Relaxed structures from a DFT study of SiCl2 adsorbed on Si-terminated tetragonal MoSi2(112) precovered with 3.2 CH per nm²

They can include metastable forms and reference structures, such as a clean host or a free molecule. Learned potentials proposed many of the starting structures, and made any amorphous part.

A slab (C4Cl2H4Mo24Si61), relaxed in rev-vdW-DF2 with the first 48 atoms held:
95
Lattice="12.8556 0 0 -3.222 9.6417 0 0 0 25" pbc="T T F"
Si 3.178 3.18 6
Si 9.606 3.18 6
Si -0.039 6.394 6
Si 6.389 6.394 6
Si 3.172 9.608 6
Si 9.6 9.608 6
Si 5.609 2.397 6.673
Si 12.036 2.397 6.673
Si 2.392 5.611 6.673
Si 8.82 5.611 6.673
Si -0.825 8.825 6.673
Si 5.603 8.825 6.673
Mo 1.581 1.583 7.321
Mo 8.009 1.583 7.321
Mo 4.793 4.797 7.321
Mo 11.22 4.797 7.321
Mo 1.576 8.011 7.321
Mo 8.004 8.011 7.321
Si 3.982 0.769 7.968
Si 10.41 0.769 7.968
Si 0.765 3.983 7.968
Si 7.193 3.983 7.968
Si 3.977 7.197 7.968
Si 10.404 7.197 7.968
Si 3.196 3.199 8.641
Si 9.624 3.199 8.641
Si -0.02 6.413 8.641
Si 6.407 6.413 8.641
Si 3.191 9.627 8.641
Si 9.619 9.627 8.641
Mo 5.597 2.385 9.289
Mo 12.024 2.385 9.289
Mo 2.38 5.599 9.289
Mo 8.808 5.599 9.289
Mo -0.836 8.813 9.289
Mo 5.591 8.813 9.289
Si 1.57 1.571 9.937
Si 7.997 1.571 9.937
Si 4.781 4.785 9.937
Si 11.209 4.785 9.937
Si 1.564 7.999 9.937
Si 7.992 7.999 9.937
Si 4 0.787 10.609
Si 10.428 0.787 10.609
Si 0.784 4.001 10.609
Si 7.212 4.001 10.609
Si 3.995 7.215 10.609
Si 10.423 7.215 10.609
Mo 9.59 3.166 11.204
Mo 3.207 3.2 11.332
Mo -0.02 6.419 11.281
Mo 6.407 6.405 11.323
Mo 3.19 9.621 11.318
Mo 9.614 9.636 11.322
Si 2.411 5.609 11.845
Si -0.829 8.831 11.847
Si 5.607 2.4 11.898
Si 12.015 2.415 11.904
Si 8.824 5.591 11.916
Si 5.609 8.818 11.915
Si 1.553 1.613 12.641
Si 8.065 1.598 12.594
Si 11.186 4.777 12.628
Si 1.566 8.023 12.634
Si 8.056 8.003 12.637
Si 4.823 4.839 12.671
Mo 0.746 4.043 13.139
Mo 3.983 0.813 13.22
Mo 10.445 0.818 13.176
Mo 7.272 3.959 13.196
Mo -2.407 7.201 13.168
Mo 4.012 7.213 13.223
Si 9.668 3.192 13.732
Si 6.244 0.076 13.858
Si 2.92 3.266 13.888
Si -0.118 6.344 13.919
Si 6.373 6.501 13.919
Si 9.676 9.478 13.9
Si 2.196 5.844 14.303
Si -0.664 8.694 14.317
Si 5.721 2.507 14.434
Si 5.779 8.865 14.452
Si -0.883 2.793 14.678
Si 9.245 5.49 14.696
C 11.94 0.954 14.97
C 4.005 2.37 15.009
C 7.407 5.431 14.981
C 4.046 8.757 14.992
H 11.622 0.58 15.952
H 3.692 2.076 16.014
H 7.005 5.136 15.958
H 3.699 8.527 16.003
Si 10.65 4.171 16.191
Cl 9.406 2.913 17.331
Cl -1.061 5.299 17.557

A slab (C4Cl2H4Mo24Si61), relaxed in rev-vdW-DF2 with the first 48 atoms held:
95
Lattice="12.8556 0 0 -3.222 9.6417 0 0 0 25" pbc="T T F"
Si 3.178 3.18 6
Si 9.606 3.18 6
Si -0.039 6.394 6
Si 6.389 6.394 6
Si 3.172 9.608 6
Si 9.6 9.608 6
Si 5.609 2.397 6.673
Si 12.036 2.397 6.673
Si 2.392 5.611 6.673
Si 8.82 5.611 6.673
Si -0.825 8.825 6.673
Si 5.603 8.825 6.673
Mo 1.581 1.583 7.321
Mo 8.009 1.583 7.321
Mo 4.793 4.797 7.321
Mo 11.22 4.797 7.321
Mo 1.576 8.011 7.321
Mo 8.004 8.011 7.321
Si 3.982 0.769 7.968
Si 10.41 0.769 7.968
Si 0.765 3.983 7.968
Si 7.193 3.983 7.968
Si 3.977 7.197 7.968
Si 10.404 7.197 7.968
Si 3.196 3.199 8.641
Si 9.624 3.199 8.641
Si -0.02 6.413 8.641
Si 6.407 6.413 8.641
Si 3.191 9.627 8.641
Si 9.619 9.627 8.641
Mo 5.597 2.385 9.289
Mo 12.024 2.385 9.289
Mo 2.38 5.599 9.289
Mo 8.808 5.599 9.289
Mo -0.836 8.813 9.289
Mo 5.591 8.813 9.289
Si 1.57 1.571 9.937
Si 7.997 1.571 9.937
Si 4.781 4.785 9.937
Si 11.209 4.785 9.937
Si 1.564 7.999 9.937
Si 7.992 7.999 9.937
Si 4 0.787 10.609
Si 10.428 0.787 10.609
Si 0.784 4.001 10.609
Si 7.212 4.001 10.609
Si 3.995 7.215 10.609
Si 10.423 7.215 10.609
Mo 3.16 9.604 11.216
Mo 3.199 3.187 11.324
Mo 9.626 3.202 11.282
Mo -0.011 6.415 11.306
Mo 6.407 6.415 11.323
Mo 9.613 9.636 11.321
Si -0.822 8.847 11.834
Si 5.628 2.367 11.923
Si 12.029 2.386 11.927
Si 2.406 5.61 11.91
Si 8.796 5.609 11.922
Si 5.585 8.845 11.871
Si 11.226 4.814 12.541
Si 4.831 4.785 12.619
Si 1.581 8.035 12.606
Si 7.989 8.043 12.638
Si 1.567 1.624 12.686
Si 8.009 1.56 12.667
Mo 4.032 0.775 13.221
Mo 10.406 0.807 13.177
Mo 0.79 4.023 13.198
Mo 7.231 3.966 13.183
Mo 10.423 7.236 13.156
Mo 3.993 7.252 13.17
Si 3.132 9.579 13.74
Si 9.602 3.204 13.914
Si 3.094 3.281 13.908
Si -0.227 6.44 13.851
Si 6.223 6.469 13.895
Si 9.605 9.482 13.909
Si -0.834 8.914 14.292
Si 9.025 5.542 14.434
Si 2.533 5.685 14.439
Si 11.921 2.623 14.45
Si 5.341 9.342 14.575
Si 5.976 2.365 14.742
C 11.824 0.88 15.008
C 4.151 2.269 14.996
C 0.812 5.542 15.013
C 7.274 5.468 14.985
H 11.509 0.543 15.999
H 3.746 1.94 15.96
H 6.944 5.229 16.001
H 0.48 5.334 16.033
Si 7.364 1.024 16.193
Cl 8.642 2.231 17.358
Cl 2.981 9.518 17.502

A slab (C4Cl2H4Mo24Si61), relaxed in rev-vdW-DF2 with the first 48 atoms held:
95
Lattice="12.8556 0 0 -3.222 9.6417 0 0 0 25" pbc="T T F"
Si 3.178 3.18 6
Si 9.606 3.18 6
Si -0.039 6.394 6
Si 6.389 6.394 6
Si 3.172 9.608 6
Si 9.6 9.608 6
Si 5.609 2.397 6.673
Si 12.036 2.397 6.673
Si 2.392 5.611 6.673
Si 8.82 5.611 6.673
Si -0.825 8.825 6.673
Si 5.603 8.825 6.673
Mo 1.581 1.583 7.321
Mo 8.009 1.583 7.321
Mo 4.793 4.797 7.321
Mo 11.22 4.797 7.321
Mo 1.576 8.011 7.321
Mo 8.004 8.011 7.321
Si 3.982 0.769 7.968
Si 10.41 0.769 7.968
Si 0.765 3.983 7.968
Si 7.193 3.983 7.968
Si 3.977 7.197 7.968
Si 10.404 7.197 7.968
Si 3.196 3.199 8.641
Si 9.624 3.199 8.641
Si -0.02 6.413 8.641
Si 6.407 6.413 8.641
Si 3.191 9.627 8.641
Si 9.619 9.627 8.641
Mo 5.597 2.385 9.289
Mo 12.024 2.385 9.289
Mo 2.38 5.599 9.289
Mo 8.808 5.599 9.289
Mo -0.836 8.813 9.289
Mo 5.591 8.813 9.289
Si 1.57 1.571 9.937
Si 7.997 1.571 9.937
Si 4.781 4.785 9.937
Si 11.209 4.785 9.937
Si 1.564 7.999 9.937
Si 7.992 7.999 9.937
Si 4 0.787 10.609
Si 10.428 0.787 10.609
Si 0.784 4.001 10.609
Si 7.212 4.001 10.609
Si 3.995 7.215 10.609
Si 10.423 7.215 10.609
Mo 3.168 3.176 11.208
Mo 9.634 3.202 11.327
Mo -0.026 6.406 11.317
Mo 6.407 6.421 11.281
Mo 3.194 9.633 11.33
Mo 9.624 9.624 11.31
Si 8.835 5.607 11.844
Si 5.596 2.417 11.865
Si 12.031 2.409 11.897
Si 2.397 5.587 11.928
Si -0.816 8.822 11.915
Si 5.588 8.819 11.932
Si 1.603 1.607 12.562
Si 7.987 1.607 12.636
Si 1.601 7.997 12.626
Si 8 8.04 12.585
Si -1.613 4.845 12.665
Si 4.762 4.781 12.659
Mo 7.187 4.049 13.147
Mo 4.002 0.841 13.159
Mo 10.432 0.805 13.189
Mo 0.834 3.972 13.204
Mo 3.995 7.182 13.187
Mo 10.428 7.218 13.218
Si 3.139 3.148 13.734
Si 6.209 0.014 13.906
Si 12.662 0.046 13.853
Si 9.354 3.239 13.878
Si 6.319 6.425 13.911
Si -0.089 6.533 13.924
Si 8.625 5.84 14.29
Si -0.734 2.491 14.41
Si 5.351 2.958 14.549
Si 5.799 8.76 14.46
Si -0.617 8.891 14.466
Si 2.716 5.551 14.729
C 10.416 2.341 15.016
C 0.893 5.436 14.997
C 4.047 8.668 15.002
C -2.356 8.775 14.992
H 10.104 2.091 16.033
H 0.48 5.126 15.964
H 3.713 8.414 16.012
H -2.702 8.549 16.005
Si 4.135 4.252 16.186
Cl 5.367 5.487 17.364
Cl 3.011 3.046 17.477

A slab (C4Cl2H4Mo24Si61), relaxed in rev-vdW-DF2 with the first 48 atoms held:
95
Lattice="12.8556 0 0 -3.222 9.6417 0 0 0 25" pbc="T T F"
Si 3.178 3.18 6
Si 9.606 3.18 6
Si -0.039 6.394 6
Si 6.389 6.394 6
Si 3.172 9.608 6
Si 9.6 9.608 6
Si 5.609 2.397 6.673
Si 12.036 2.397 6.673
Si 2.392 5.611 6.673
Si 8.82 5.611 6.673
Si -0.825 8.825 6.673
Si 5.603 8.825 6.673
Mo 1.581 1.583 7.321
Mo 8.009 1.583 7.321
Mo 4.793 4.797 7.321
Mo 11.22 4.797 7.321
Mo 1.576 8.011 7.321
Mo 8.004 8.011 7.321
Si 3.982 0.769 7.968
Si 10.41 0.769 7.968
Si 0.765 3.983 7.968
Si 7.193 3.983 7.968
Si 3.977 7.197 7.968
Si 10.404 7.197 7.968
Si 3.196 3.199 8.641
Si 9.624 3.199 8.641
Si -0.02 6.413 8.641
Si 6.407 6.413 8.641
Si 3.191 9.627 8.641
Si 9.619 9.627 8.641
Mo 5.597 2.385 9.289
Mo 12.024 2.385 9.289
Mo 2.38 5.599 9.289
Mo 8.808 5.599 9.289
Mo -0.836 8.813 9.289
Mo 5.591 8.813 9.289
Si 1.57 1.571 9.937
Si 7.997 1.571 9.937
Si 4.781 4.785 9.937
Si 11.209 4.785 9.937
Si 1.564 7.999 9.937
Si 7.992 7.999 9.937
Si 4 0.787 10.609
Si 10.428 0.787 10.609
Si 0.784 4.001 10.609
Si 7.212 4.001 10.609
Si 3.995 7.215 10.609
Si 10.423 7.215 10.609
Mo 3.196 3.187 11.308
Mo 9.635 3.191 11.326
Mo -0.018 6.41 11.321
Mo 6.408 6.412 11.271
Mo 3.184 9.615 11.334
Mo 9.608 9.636 11.262
Si -0.802 8.821 11.842
Si 5.595 2.4 11.938
Si 12.031 2.385 11.941
Si 2.386 5.602 11.892
Si 8.822 5.611 11.902
Si 5.581 8.81 11.925
Si 1.588 1.618 12.604
Si 8.005 1.565 12.643
Si 4.846 4.81 12.581
Si 11.226 4.806 12.613
Si 8.027 8.023 12.557
Si 1.612 8.033 12.677
Mo 10.418 7.272 13.145
Mo 10.432 0.75 13.246
Mo 3.988 0.776 13.215
Mo 0.776 4.008 13.204
Mo 7.22 4.055 13.151
Mo 4.038 7.139 13.171
Si 9.573 9.602 13.818
Si 9.629 2.997 13.854
Si 3.059 3.286 13.87
Si -0.258 6.433 13.872
Si 6.436 6.385 13.891
Si 6.343 0.142 14.001
Si -0.917 8.949 14.317
Si 2.512 5.663 14.413
Si 8.777 5.841 14.417
Si 5.868 2.407 14.514
Si 5.812 8.634 14.45
Si -0.346 2.229 14.653
C 4.094 2.304 14.978
C 8.711 4.092 14.961
C 0.804 5.536 15.017
C 4.06 8.566 14.976
Si 10.905 0.943 15.757
H 3.733 2.012 15.969
H 8.484 3.764 15.978
H 0.487 5.272 16.029
H 3.721 8.23 15.96
Cl 8.567 8.969 16.813
Cl 9.528 1.612 17.19

A slab (C4H4Mo24Si60), relaxed in rev-vdW-DF2 with the first 48 atoms held:
92
Lattice="12.8556 0 0 -3.222 9.6417 0 0 0 25" pbc="T T F"
Si 3.178 3.18 6
Si 9.606 3.18 6
Si -0.039 6.394 6
Si 6.389 6.394 6
Si 3.172 9.608 6
Si 9.6 9.608 6
Si 5.609 2.397 6.673
Si 12.036 2.397 6.673
Si 2.392 5.611 6.673
Si 8.82 5.611 6.673
Si -0.825 8.825 6.673
Si 5.603 8.825 6.673
Mo 1.581 1.583 7.321
Mo 8.009 1.583 7.321
Mo 4.793 4.797 7.321
Mo 11.22 4.797 7.321
Mo 1.576 8.011 7.321
Mo 8.004 8.011 7.321
Si 3.982 0.769 7.968
Si 10.41 0.769 7.968
Si 0.765 3.983 7.968
Si 7.193 3.983 7.968
Si 3.977 7.197 7.968
Si 10.404 7.197 7.968
Si 3.196 3.199 8.641
Si 9.624 3.199 8.641
Si -0.02 6.413 8.641
Si 6.407 6.413 8.641
Si 3.191 9.627 8.641
Si 9.619 9.627 8.641
Mo 5.597 2.385 9.289
Mo 12.024 2.385 9.289
Mo 2.38 5.599 9.289
Mo 8.808 5.599 9.289
Mo -0.836 8.813 9.289
Mo 5.591 8.813 9.289
Si 1.57 1.571 9.937
Si 7.997 1.571 9.937
Si 4.781 4.785 9.937
Si 11.209 4.785 9.937
Si 1.564 7.999 9.937
Si 7.992 7.999 9.937
Si 4 0.787 10.609
Si 10.428 0.787 10.609
Si 0.784 4.001 10.609
Si 7.212 4.001 10.609
Si 3.995 7.215 10.609
Si 10.423 7.215 10.609
Mo 3.199 3.184 11.329
Mo 9.624 3.199 11.281
Mo -0.014 6.409 11.299
Mo 6.411 6.414 11.313
Mo 3.183 9.617 11.264
Mo 9.604 9.63 11.312
Si -0.816 8.833 11.839
Si 5.61 2.373 11.921
Si 12.032 2.381 11.919
Si 2.39 5.612 11.919
Si 8.801 5.612 11.915
Si 5.598 8.834 11.851
Si 8.037 1.606 12.597
Si 4.816 4.79 12.632
Si 11.226 4.815 12.559
Si 1.598 8.04 12.617
Si 8.008 8.04 12.647
Si 1.575 1.611 12.689
Mo 3.992 7.258 13.148
Mo 4.035 0.744 13.186
Mo 10.401 0.812 13.198
Mo 0.775 4.011 13.181
Mo 7.235 3.983 13.184
Mo 10.418 7.23 13.153
Si -0.193 6.467 13.842
Si 9.592 3.191 13.924
Si 6.244 6.479 13.872
Si 9.669 9.508 13.91
Si 3.164 9.618 13.876
Si 3.073 3.295 13.962
Si -0.838 8.907 14.311
Si 5.473 8.991 14.334
Si 9.033 5.543 14.438
Si 5.848 2.297 14.479
Si 11.925 2.637 14.465
Si 2.589 5.606 14.453
C 11.844 0.88 14.993
C 4.087 2.173 14.984
C 0.833 5.52 14.982
C 7.274 5.475 14.976
H 11.493 0.521 15.964
H 3.736 1.811 15.955
H 6.925 5.217 15.979
H 0.488 5.294 15.995
